Relaxed surfaces of VMn8Si2B9 (Cmcm)

Miller indices refer to the conventional cell with roughly a = 3.0 Å, b = 79.0 Å, c = 2.9 Å. A slab's termination, or an adsorbate's site, needn't be the most stable one. Unless it was free, the lattice is the bulk crystal's, which may come from another functional.

A (010) slab with Mn2Si4 beyond the crystal's formula (B18Mn18Si8V2), relaxed in r2SCAN:
46
Lattice="2.9399 0 0 0 2.9863 0 0 0 60.404" pbc="T T F"
Si 2.205 0 7.213
Mn 0.735 1.493 8.669
Si 2.205 0 9.753
Si 0.735 1.493 11.137
Mn 2.205 0 12.253
Si 0.735 1.493 13.627
Mn 2.205 0 15.067
B 0.735 1.493 15.691
B 2.205 1.493 16.673
Mn 0.735 0 17.27
Mn 2.205 1.493 18.89
B 0.735 0 19.465
B 2.205 0 20.51
Mn 0.735 1.493 21.083
Mn 2.205 0 22.701
B 0.735 1.493 23.275
B 2.205 1.493 24.322
Mn 0.735 0 24.901
Mn 2.205 1.493 26.525
B 0.735 0 27.08
B 2.205 0 28.033
V 0.735 1.493 28.91
B 2.205 0 29.765
B 0.735 0 30.638
V 2.205 1.493 31.494
B 0.735 0 32.37
B 2.205 0 33.323
Mn 0.735 1.493 33.878
Mn 2.205 0 35.502
B 0.735 1.493 36.081
B 2.205 1.493 37.129
Mn 0.735 0 37.703
Mn 2.205 1.493 39.32
B 0.735 0 39.893
B 2.205 0 40.938
Mn 0.735 1.493 41.514
Mn 2.205 0 43.134
B 0.735 1.493 43.73
B 2.205 1.493 44.713
Mn 0.735 0 45.336
Si 2.205 1.493 46.776
Mn 0.735 0 48.15
Si 2.205 1.493 49.267
Si 0.735 0 50.65
Mn 2.205 1.493 51.734
Si 0.735 0 53.19

A (010) slab with Si2 beyond the crystal's formula (B36Mn32Si10V4), relaxed in r2SCAN:
82
Lattice="2.9399 0 0 0 5.9726 0 0 0 55.4276" pbc="T T F"
Si 2.205 0 7.3
Si 0.735 1.559 8.597
Si 0.735 4.414 8.597
Mn 2.205 0 9.829
Mn 2.205 2.986 9.807
Si 0.735 1.523 11.1
Si 0.735 4.449 11.1
Mn 2.205 0 12.558
Mn 2.205 2.986 12.589
B 0.735 1.493 13.191
B 0.735 4.479 13.191
B 2.205 1.496 14.184
B 2.205 4.476 14.184
Mn 0.735 0 14.776
Mn 0.735 2.986 14.783
Mn 2.205 1.494 16.399
Mn 2.205 4.479 16.399
B 0.735 0 16.975
B 0.735 2.986 16.977
B 2.205 0 18.021
B 2.205 2.986 18.022
Mn 0.735 1.493 18.595
Mn 0.735 4.48 18.595
Mn 2.205 0 20.213
Mn 2.205 2.986 20.213
B 0.735 1.493 20.786
B 0.735 4.479 20.786
B 2.205 1.493 21.834
B 2.205 4.479 21.834
Mn 0.735 0 22.413
Mn 0.735 2.986 22.413
Mn 2.205 1.493 24.037
Mn 2.205 4.479 24.037
B 0.735 0 24.592
B 0.735 2.986 24.592
B 2.205 0 25.545
B 2.205 2.986 25.546
V 0.735 1.493 26.422
V 0.735 4.479 26.422
B 2.205 0 27.277
B 2.205 2.986 27.277
B 0.735 0 28.151
B 0.735 2.986 28.151
V 2.205 1.493 29.006
V 2.205 4.479 29.006
B 0.735 0 29.882
B 0.735 2.986 29.883
B 2.205 0 30.836
B 2.205 2.986 30.836
Mn 0.735 1.493 31.391
Mn 0.735 4.479 31.391
Mn 2.205 0 33.015
Mn 2.205 2.986 33.015
B 0.735 1.493 33.594
B 0.735 4.479 33.594
B 2.205 1.493 34.642
B 2.205 4.479 34.642
Mn 0.735 0 35.215
Mn 0.735 2.986 35.215
Mn 2.205 1.494 36.833
Mn 2.205 4.479 36.833
B 0.735 0 37.406
B 0.735 2.986 37.407
B 2.205 0 38.451
B 2.205 2.986 38.453
Mn 0.735 1.493 39.028
Mn 0.735 4.48 39.028
Mn 2.205 0 40.645
Mn 2.205 2.986 40.652
B 0.735 1.49 41.243
B 0.735 4.483 41.243
B 2.205 1.493 42.237
B 2.205 4.48 42.237
Mn 0.735 0 42.838
Mn 0.735 2.986 42.87
Si 2.205 1.463 44.328
Si 2.205 4.51 44.328
Mn 0.735 0 45.621
Mn 0.735 2.986 45.599
Si 2.205 1.428 46.831
Si 2.205 4.545 46.831
Si 0.735 2.986 48.128

A (010) slab with B9Mn6V beyond the crystal's formula (B36Mn30Si6V4), relaxed in r2SCAN:
76
Lattice="2.9399 0 0 0 2.9863 0 0 0 87.1895" pbc="T T F"
Si 0.735 0 7.188
Mn 2.205 1.493 8.683
B 0.735 0 9.333
B 2.205 0 10.34
Mn 0.735 1.493 10.928
Mn 2.205 0 12.543
B 0.735 1.493 13.123
B 2.205 1.493 14.17
Mn 0.735 0 14.741
Mn 2.205 1.493 16.359
B 0.735 0 16.932
B 2.205 0 17.98
Mn 0.735 1.493 18.558
Mn 2.205 0 20.181
B 0.735 1.493 20.736
B 2.205 1.493 21.689
V 0.735 0 22.565
B 2.205 1.493 23.42
B 0.735 1.493 24.293
V 2.205 0 25.148
B 0.735 1.493 26.025
B 2.205 1.493 26.978
Mn 0.735 0 27.532
Mn 2.205 1.493 29.156
B 0.735 0 29.735
B 2.205 0 30.782
Mn 0.735 1.493 31.356
Mn 2.205 0 32.973
B 0.735 1.493 33.545
B 2.205 1.493 34.59
Mn 0.735 0 35.165
Mn 2.205 1.493 36.785
B 0.735 0 37.378
B 2.205 0 38.36
Mn 0.735 1.493 38.987
Si 2.205 0 40.419
Mn 0.735 1.493 41.797
Si 2.205 0 42.907
Si 0.735 1.493 44.283
Mn 2.205 0 45.392
Si 0.735 1.493 46.77
Mn 2.205 0 48.202
B 0.735 1.493 48.83
B 2.205 1.493 49.811
Mn 0.735 0 50.404
Mn 2.205 1.493 52.024
B 0.735 0 52.599
B 2.205 0 53.644
Mn 0.735 1.493 54.216
Mn 2.205 0 55.833
B 0.735 1.493 56.407
B 2.205 1.493 57.454
Mn 0.735 0 58.033
Mn 2.205 1.493 59.657
B 0.735 0 60.212
B 2.205 0 61.165
V 0.735 1.493 62.042
B 2.205 0 62.896
B 0.735 0 63.769
V 2.205 1.493 64.624
B 0.735 0 65.501
B 2.205 0 66.454
Mn 0.735 1.493 67.008
Mn 2.205 0 68.632
B 0.735 1.493 69.21
B 2.205 1.493 70.258
Mn 0.735 0 70.831
Mn 2.205 1.493 72.449
B 0.735 0 73.019
B 2.205 0 74.067
Mn 0.735 1.493 74.647
Mn 2.205 0 76.262
B 0.735 1.493 76.85
B 2.205 1.493 77.857
Mn 0.735 0 78.507
Si 2.205 1.493 80.002
